Relaxed crystal structures

ZrFe5Si3 (P63/m), no spin, relaxed in r2SCAN:
{"group": "P6_3/m", "cell": {"a": 14.297, "c": 3.69}, "sites": [["Zr", "6h", 0.2935, 0.3949, 0.25], ["Fe", "6h", 0.0508, 0.2654, 0.25], ["Fe", "6h", 0.0922, 0.1232, 0.25], ["Fe", "6h", 0.4126, 0.2682, 0.25], ["Fe", "6h", 0.5299, 0.457, 0.25], ["Fe", "6h", 0.4245, 0.6534, 0.25], ["Si", "6h", 0.131, 0.2472, 0.75], ["Si", "6h", 0.4291, 0.3687, 0.75], ["Si", "6h", 0.3172, 0.5522, 0.75]]}
